Relaxed structures from a DFT study of N2O adsorbed on Si(100)-(2×1), with one H on each dimer atom

They can include metastable forms and reference structures, such as a clean host or a free molecule. Learned potentials proposed many of the starting structures, and made any amorphous part.

A slab (H24N2OSi56), relaxed in r2SCAN+rVV10 with the first 32 atoms held:
83
Lattice="10.8715 0 0 0 10.8715 0 0 0 27" pbc="T T F"
H 0.806 0.806 5.006
H 6.239 0.804 5
H 1.912 1.912 5.006
H 7.35 1.914 5
H 3.524 3.524 5.006
H 8.957 3.522 5
H 4.63 4.63 5.006
H 10.068 4.632 5
H 0.804 6.239 5
H 6.242 6.242 5.006
H 7.348 7.348 5.006
H 1.914 7.35 5
H 3.522 8.957 5
H 8.959 8.959 5.006
H 4.632 10.068 5
H 10.066 10.066 5.006
Si 0 0 5.928
Si 5.436 0 5.928
Si 2.718 2.718 5.928
Si 8.154 2.718 5.928
Si 0 5.436 5.928
Si 5.436 5.436 5.928
Si 2.718 8.154 5.928
Si 8.154 8.154 5.928
Si 4.077 1.359 7.287
Si 9.513 1.359 7.287
Si 1.359 4.077 7.287
Si 6.795 4.077 7.287
Si 4.077 6.795 7.287
Si 9.513 6.795 7.287
Si 1.359 9.513 7.287
Si 6.795 9.513 7.287
Si 8.131 0.025 8.644
Si 5.46 2.695 8.644
Si 10.847 2.741 8.644
Si 8.177 5.412 8.644
Si 2.695 5.459 8.643
Si 0.023 8.131 8.643
Si 5.413 8.177 8.643
Si 2.741 10.849 8.643
Si 1.358 1.359 9.917
Si 4.079 4.078 9.917
Si 6.794 6.793 9.917
Si 9.514 9.514 9.917
Si 6.798 1.362 10.086
Si 9.51 4.074 10.086
Si 1.358 6.794 10.083
Si 4.078 9.514 10.083
Si 10.87 0.002 11.236
Si 2.719 2.718 11.229
Si 5.438 5.434 11.236
Si 8.154 8.153 11.229
Si 5.438 0.003 11.482
Si 8.153 2.719 11.497
Si 10.869 5.434 11.482
Si 2.718 8.154 11.482
Si 9.59 1.282 12.737
Si 4.003 1.438 12.721
Si 1.436 4.001 12.719
Si 6.716 4.156 12.738
Si 4.152 6.72 12.722
Si 9.434 6.87 12.722
Si 6.871 9.436 12.719
Si 1.285 9.588 12.722
Si 2.219 0.503 13.94
Si 0.521 2.207 13.94
Si 4.92 3.229 13.947
Si 3.22 4.932 13.94
Si 7.643 5.953 13.947
Si 5.94 7.652 13.94
Si 10.369 8.653 13.94
Si 8.665 10.352 13.94
H 2.596 0.128 15.335
H 0.177 2.59 15.341
H 5.272 2.849 15.346
H 2.838 5.31 15.333
H 8.023 5.601 15.347
H 5.562 8.035 15.333
H 10.744 8.276 15.335
H 8.283 10.698 15.341
O 8.146 2.733 15.56
N 8.588 2.297 16.565
N 9.012 1.878 17.519

A slab (H24N2OSi56), relaxed in r2SCAN+rVV10 with the first 32 atoms held:
83
Lattice="10.8715 0 0 0 10.8715 0 0 0 27" pbc="T T F"
H 0.806 0.806 5.006
H 6.239 0.804 5
H 1.912 1.912 5.006
H 7.35 1.914 5
H 3.524 3.524 5.006
H 8.957 3.522 5
H 4.63 4.63 5.006
H 10.068 4.632 5
H 0.804 6.239 5
H 6.242 6.242 5.006
H 7.348 7.348 5.006
H 1.914 7.35 5
H 3.522 8.957 5
H 8.959 8.959 5.006
H 4.632 10.068 5
H 10.066 10.066 5.006
Si 0 0 5.928
Si 5.436 0 5.928
Si 2.718 2.718 5.928
Si 8.154 2.718 5.928
Si 0 5.436 5.928
Si 5.436 5.436 5.928
Si 2.718 8.154 5.928
Si 8.154 8.154 5.928
Si 4.077 1.359 7.287
Si 9.513 1.359 7.287
Si 1.359 4.077 7.287
Si 6.795 4.077 7.287
Si 4.077 6.795 7.287
Si 9.513 6.795 7.287
Si 1.359 9.513 7.287
Si 6.795 9.513 7.287
Si 8.131 0.023 8.643
Si 5.459 2.695 8.643
Si 10.849 2.742 8.644
Si 8.178 5.413 8.644
Si 2.694 5.459 8.644
Si 0.024 8.129 8.644
Si 5.413 8.177 8.643
Si 2.741 10.849 8.643
Si 1.36 1.361 9.917
Si 4.076 4.076 9.917
Si 6.796 6.796 9.917
Si 9.512 9.511 9.917
Si 6.796 1.36 10.083
Si 9.516 4.08 10.086
Si 1.357 6.792 10.086
Si 4.076 9.511 10.083
Si 0.001 -0.001 11.229
Si 2.717 2.72 11.236
Si 5.436 5.436 11.229
Si 8.156 8.152 11.235
Si 5.436 0 11.481
Si 8.156 2.72 11.482
Si 0 5.436 11.496
Si 2.716 8.151 11.483
Si 9.59 1.283 12.72
Si 4.003 1.434 12.721
Si 1.439 4 12.737
Si 6.719 4.154 12.72
Si 4.152 6.716 12.722
Si 9.436 6.874 12.737
Si 6.87 9.438 12.722
Si 1.281 9.587 12.722
Si 2.216 0.5 13.939
Si 0.513 2.199 13.939
Si 4.935 3.221 13.94
Si 3.236 4.924 13.948
Si 7.636 5.949 13.94
Si 5.936 7.652 13.939
Si 10.361 8.671 13.948
Si 8.657 10.37 13.94
H 2.591 0.124 15.334
H 0.134 2.543 15.342
H 5.317 2.843 15.333
H 2.883 5.302 15.347
H 7.98 5.57 15.343
H 5.559 8.027 15.334
H 10.738 8.317 15.347
H 8.279 10.752 15.334
O 0.01 5.443 15.551
N 10.431 4.983 16.541
N 10 4.543 17.482

A slab (H24N2OSi56), relaxed in r2SCAN+rVV10 with the first 32 atoms held:
83
Lattice="10.8715 0 0 0 10.8715 0 0 0 27" pbc="T T F"
H 0.806 0.806 5.006
H 6.239 0.804 5
H 1.912 1.912 5.006
H 7.35 1.914 5
H 3.524 3.524 5.006
H 8.957 3.522 5
H 4.63 4.63 5.006
H 10.068 4.632 5
H 0.804 6.239 5
H 6.242 6.242 5.006
H 7.348 7.348 5.006
H 1.914 7.35 5
H 3.522 8.957 5
H 8.959 8.959 5.006
H 4.632 10.068 5
H 10.066 10.066 5.006
Si 0 0 5.928
Si 5.436 0 5.928
Si 2.718 2.718 5.928
Si 8.154 2.718 5.928
Si 0 5.436 5.928
Si 5.436 5.436 5.928
Si 2.718 8.154 5.928
Si 8.154 8.154 5.928
Si 4.077 1.359 7.287
Si 9.513 1.359 7.287
Si 1.359 4.077 7.287
Si 6.795 4.077 7.287
Si 4.077 6.795 7.287
Si 9.513 6.795 7.287
Si 1.359 9.513 7.287
Si 6.795 9.513 7.287
Si 8.131 0.023 8.643
Si 5.458 2.695 8.643
Si 10.849 2.743 8.644
Si 8.178 5.413 8.644
Si 2.693 5.459 8.644
Si 0.024 8.129 8.644
Si 5.413 8.177 8.643
Si 2.741 10.849 8.643
Si 1.36 1.361 9.917
Si 4.074 4.076 9.917
Si 6.797 6.796 9.917
Si 9.512 9.51 9.917
Si 6.796 1.36 10.082
Si 9.517 4.081 10.086
Si 1.356 6.791 10.087
Si 4.075 9.511 10.082
Si 0.001 -0.001 11.228
Si 2.715 2.72 11.237
Si 5.435 5.436 11.228
Si 8.156 8.151 11.237
Si 5.436 0 11.478
Si 8.157 2.721 11.48
Si 0.001 5.436 11.499
Si 2.715 8.15 11.482
Si 9.59 1.283 12.718
Si 4.004 1.434 12.72
Si 1.439 4.001 12.741
Si 6.719 4.154 12.718
Si 4.151 6.715 12.72
Si 9.437 6.875 12.741
Si 6.87 9.44 12.72
Si 1.28 9.586 12.72
Si 2.219 0.497 13.936
Si 0.515 2.194 13.939
Si 4.938 3.219 13.938
Si 3.24 4.923 13.949
Si 7.63 5.951 13.939
Si 5.933 7.654 13.936
Si 10.359 8.676 13.949
Si 8.655 10.373 13.938
H 2.593 0.12 15.332
H 0.138 2.526 15.344
H 5.321 2.841 15.331
H 7.962 5.573 15.344
H 5.556 8.028 15.332
H 8.277 10.756 15.331
H 2.896 5.298 15.35
H 10.734 8.331 15.35
N 0.031 5.465 15.666
N 10.358 4.92 16.488
O 9.784 4.347 17.342

A slab (H24N2OSi56), relaxed in r2SCAN+rVV10 with the first 32 atoms held:
83
Lattice="10.8715 0 0 0 10.8715 0 0 0 27" pbc="T T F"
H 0.806 0.806 5.006
H 6.239 0.804 5
H 1.912 1.912 5.006
H 7.35 1.914 5
H 3.524 3.524 5.006
H 8.957 3.522 5
H 4.63 4.63 5.006
H 10.068 4.632 5
H 0.804 6.239 5
H 6.242 6.242 5.006
H 7.348 7.348 5.006
H 1.914 7.35 5
H 3.522 8.957 5
H 8.959 8.959 5.006
H 4.632 10.068 5
H 10.066 10.066 5.006
Si 0 0 5.928
Si 5.436 0 5.928
Si 2.718 2.718 5.928
Si 8.154 2.718 5.928
Si 0 5.436 5.928
Si 5.436 5.436 5.928
Si 2.718 8.154 5.928
Si 8.154 8.154 5.928
Si 4.077 1.359 7.287
Si 9.513 1.359 7.287
Si 1.359 4.077 7.287
Si 6.795 4.077 7.287
Si 4.077 6.795 7.287
Si 9.513 6.795 7.287
Si 1.359 9.513 7.287
Si 6.795 9.513 7.287
Si 8.131 0.022 8.644
Si 5.459 2.694 8.643
Si 10.848 2.743 8.643
Si 8.177 5.413 8.644
Si 2.694 5.459 8.643
Si 0.023 8.13 8.644
Si 5.414 8.177 8.644
Si 2.742 10.848 8.644
Si 1.36 1.361 9.915
Si 4.076 4.076 9.915
Si 6.796 6.796 9.919
Si 9.512 9.511 9.919
Si 6.795 1.357 10.085
Si 9.513 4.078 10.085
Si 1.358 6.795 10.085
Si 4.079 9.513 10.085
Si 0 0.003 11.228
Si 2.718 2.718 11.232
Si 5.433 5.436 11.228
Si 8.154 8.154 11.24
Si 8.155 2.717 11.482
Si 0 5.436 11.488
Si 2.719 8.153 11.482
Si 5.438 10.87 11.489
Si 9.59 1.282 12.723
Si 4 1.436 12.725
Si 1.437 4 12.726
Si 6.715 4.152 12.716
Si 4.154 6.718 12.723
Si 9.437 6.871 12.734
Si 6.873 9.435 12.735
Si 1.285 9.593 12.716
Si 2.21 0.508 13.942
Si 0.506 2.211 13.944
Si 4.928 3.227 13.942
Si 3.225 4.93 13.944
Si 7.639 5.938 13.939
Si 5.939 7.644 13.95
Si 10.37 8.669 13.939
Si 8.664 10.369 13.95
H 2.586 0.125 15.336
H 0.128 2.588 15.338
H 5.311 2.85 15.336
H 2.848 5.309 15.338
H 8.01 5.525 15.325
H 5.551 8.014 15.342
H 10.783 8.298 15.325
H 8.294 10.757 15.342
O 8.245 8.062 16.78
N 9.025 7.282 17.201
N 9.77 6.536 17.596

A slab (H24N2OSi56), relaxed in r2SCAN+rVV10 with the first 32 atoms held:
83
Lattice="10.8715 0 0 0 10.8715 0 0 0 27" pbc="T T F"
H 0.806 0.806 5.006
H 6.239 0.804 5
H 1.912 1.912 5.006
H 7.35 1.914 5
H 3.524 3.524 5.006
H 8.957 3.522 5
H 4.63 4.63 5.006
H 10.068 4.632 5
H 0.804 6.239 5
H 6.242 6.242 5.006
H 7.348 7.348 5.006
H 1.914 7.35 5
H 3.522 8.957 5
H 8.959 8.959 5.006
H 4.632 10.068 5
H 10.066 10.066 5.006
Si 0 0 5.928
Si 5.436 0 5.928
Si 2.718 2.718 5.928
Si 8.154 2.718 5.928
Si 0 5.436 5.928
Si 5.436 5.436 5.928
Si 2.718 8.154 5.928
Si 8.154 8.154 5.928
Si 4.077 1.359 7.287
Si 9.513 1.359 7.287
Si 1.359 4.077 7.287
Si 6.795 4.077 7.287
Si 4.077 6.795 7.287
Si 9.513 6.795 7.287
Si 1.359 9.513 7.287
Si 6.795 9.513 7.287
Si 8.13 0.023 8.641
Si 5.459 2.695 8.644
Si 10.859 2.738 8.644
Si 8.168 5.416 8.645
Si 2.695 5.459 8.645
Si 0.023 8.13 8.641
Si 5.416 8.168 8.644
Si 2.738 10.858 8.645
Si 1.374 1.374 9.941
Si 4.076 4.076 9.92
Si 6.78 6.78 9.94
Si 9.512 9.512 9.912
Si 6.796 1.358 10.082
Si 9.514 4.077 10.065
Si 1.358 6.796 10.082
Si 4.077 9.514 10.065
Si 0.001 0.001 11.227
Si 8.152 8.152 11.229
Si 2.739 2.74 11.272
Si 5.415 5.415 11.269
Si 8.171 2.716 11.466
Si 10.856 5.438 11.469
Si 2.716 8.171 11.467
Si 5.438 10.856 11.469
Si 9.593 1.279 12.718
Si 4.018 1.406 12.73
Si 1.406 4.019 12.732
Si 6.751 4.136 12.725
Si 4.135 6.749 12.726
Si 9.433 6.874 12.721
Si 6.873 9.433 12.721
Si 1.28 9.593 12.718
Si 2.207 0.504 13.944
Si 0.502 2.208 13.945
Si 7.649 5.945 13.944
Si 5.945 7.648 13.944
Si 10.365 8.661 13.938
Si 8.661 10.365 13.938
Si 5.176 2.983 14.041
Si 2.983 5.175 14.044
O 4.085 4.083 14.623
H 5.815 2.344 15.225
H 2.346 5.816 15.227
H 2.573 0.114 15.338
H 0.11 2.572 15.338
H 8.028 5.575 15.339
H 5.576 8.028 15.339
H 10.745 8.283 15.331
H 8.283 10.746 15.331
N 2.615 3.021 17.2
N 3.408 2.319 17.471

A slab (H24N2OSi56), relaxed in r2SCAN+rVV10 with the first 32 atoms held:
83
Lattice="10.8715 0 0 0 10.8715 0 0 0 27" pbc="T T F"
H 0.806 0.806 5.006
H 6.239 0.804 5
H 1.912 1.912 5.006
H 7.35 1.914 5
H 3.524 3.524 5.006
H 8.957 3.522 5
H 4.63 4.63 5.006
H 10.068 4.632 5
H 0.804 6.239 5
H 6.242 6.242 5.006
H 7.348 7.348 5.006
H 1.914 7.35 5
H 3.522 8.957 5
H 8.959 8.959 5.006
H 4.632 10.068 5
H 10.066 10.066 5.006
Si 0 0 5.928
Si 5.436 0 5.928
Si 2.718 2.718 5.928
Si 8.154 2.718 5.928
Si 0 5.436 5.928
Si 5.436 5.436 5.928
Si 2.718 8.154 5.928
Si 8.154 8.154 5.928
Si 4.077 1.359 7.287
Si 9.513 1.359 7.287
Si 1.359 4.077 7.287
Si 6.795 4.077 7.287
Si 4.077 6.795 7.287
Si 9.513 6.795 7.287
Si 1.359 9.513 7.287
Si 6.795 9.513 7.287
Si 8.131 0.024 8.641
Si 5.459 2.695 8.645
Si 10.858 2.738 8.644
Si 8.167 5.416 8.644
Si 2.695 5.459 8.645
Si 0.024 8.131 8.641
Si 5.416 8.167 8.644
Si 2.738 10.858 8.645
Si 1.374 1.375 9.94
Si 4.078 4.078 9.92
Si 6.78 6.78 9.94
Si 9.514 9.514 9.913
Si 6.797 1.358 10.082
Si 9.513 4.077 10.064
Si 1.358 6.796 10.082
Si 4.077 9.512 10.064
Si 0.003 0.003 11.229
Si 8.153 8.153 11.227
Si 2.74 2.74 11.27
Si 5.415 5.416 11.271
Si 8.171 2.717 11.469
Si 10.855 5.438 11.467
Si 2.717 8.17 11.469
Si 5.438 10.855 11.466
Si 9.594 1.282 12.721
Si 4.019 1.404 12.725
Si 1.406 4.02 12.727
Si 6.749 4.136 12.729
Si 4.136 6.75 12.73
Si 9.433 6.874 12.72
Si 6.875 9.434 12.718
Si 1.281 9.594 12.721
Si 2.21 0.506 13.944
Si 0.507 2.21 13.944
Si 7.649 5.947 13.944
Si 5.946 7.653 13.945
Si 10.365 8.662 13.938
Si 8.661 10.366 13.938
Si 5.173 2.978 14.04
Si 2.981 5.173 14.044
O 4.074 4.072 14.62
H 5.813 2.34 15.225
H 2.343 5.81 15.229
H 2.579 0.127 15.34
H 0.127 2.578 15.34
H 8.036 5.581 15.339
H 5.581 8.044 15.337
H 10.744 8.283 15.331
H 8.282 10.744 15.331
N 5.085 5.529 17.25
N 5.713 4.669 17.496

A slab (H24N2OSi56), relaxed in r2SCAN+rVV10 with the first 32 atoms held:
83
Lattice="10.8715 0 0 0 10.8715 0 0 0 27" pbc="T T F"
H 0.806 0.806 5.006
H 6.239 0.804 5
H 1.912 1.912 5.006
H 7.35 1.914 5
H 3.524 3.524 5.006
H 8.957 3.522 5
H 4.63 4.63 5.006
H 10.068 4.632 5
H 0.804 6.239 5
H 6.242 6.242 5.006
H 7.348 7.348 5.006
H 1.914 7.35 5
H 3.522 8.957 5
H 8.959 8.959 5.006
H 4.632 10.068 5
H 10.066 10.066 5.006
Si 0 0 5.928
Si 5.436 0 5.928
Si 2.718 2.718 5.928
Si 8.154 2.718 5.928
Si 0 5.436 5.928
Si 5.436 5.436 5.928
Si 2.718 8.154 5.928
Si 8.154 8.154 5.928
Si 4.077 1.359 7.287
Si 9.513 1.359 7.287
Si 1.359 4.077 7.287
Si 6.795 4.077 7.287
Si 4.077 6.795 7.287
Si 9.513 6.795 7.287
Si 1.359 9.513 7.287
Si 6.795 9.513 7.287
Si 8.13 0.023 8.641
Si 5.459 2.695 8.645
Si 10.859 2.738 8.644
Si 8.168 5.416 8.644
Si 2.695 5.459 8.644
Si 0.023 8.131 8.641
Si 5.416 8.168 8.644
Si 2.738 10.859 8.644
Si 1.374 1.374 9.94
Si 4.077 4.076 9.92
Si 6.78 6.78 9.94
Si 9.512 9.512 9.913
Si 6.796 1.358 10.082
Si 9.514 4.077 10.064
Si 1.358 6.796 10.082
Si 4.078 9.514 10.064
Si 0.001 0.002 11.227
Si 8.152 8.152 11.229
Si 2.739 2.738 11.272
Si 5.415 5.414 11.27
Si 8.172 2.716 11.467
Si 10.856 5.437 11.469
Si 2.716 8.172 11.465
Si 5.438 10.856 11.469
Si 9.595 1.281 12.72
Si 4.018 1.405 12.732
Si 1.406 4.018 12.73
Si 6.75 4.134 12.726
Si 4.135 6.752 12.724
Si 9.433 6.873 12.721
Si 6.874 9.433 12.721
Si 1.28 9.594 12.718
Si 2.209 0.502 13.948
Si 0.506 2.207 13.948
Si 7.648 5.945 13.943
Si 5.945 7.649 13.943
Si 10.366 8.661 13.937
Si 8.662 10.365 13.937
Si 5.174 2.984 14.041
Si 2.983 5.177 14.038
O 4.085 4.088 14.62
H 5.811 2.347 15.228
H 2.344 5.813 15.223
H 2.577 0.106 15.338
H 0.115 2.577 15.34
H 8.028 5.576 15.339
H 5.575 8.029 15.339
H 10.746 8.283 15.33
H 8.283 10.744 15.331
N 2.768 2.816 17.149
N 2.923 3.675 17.807
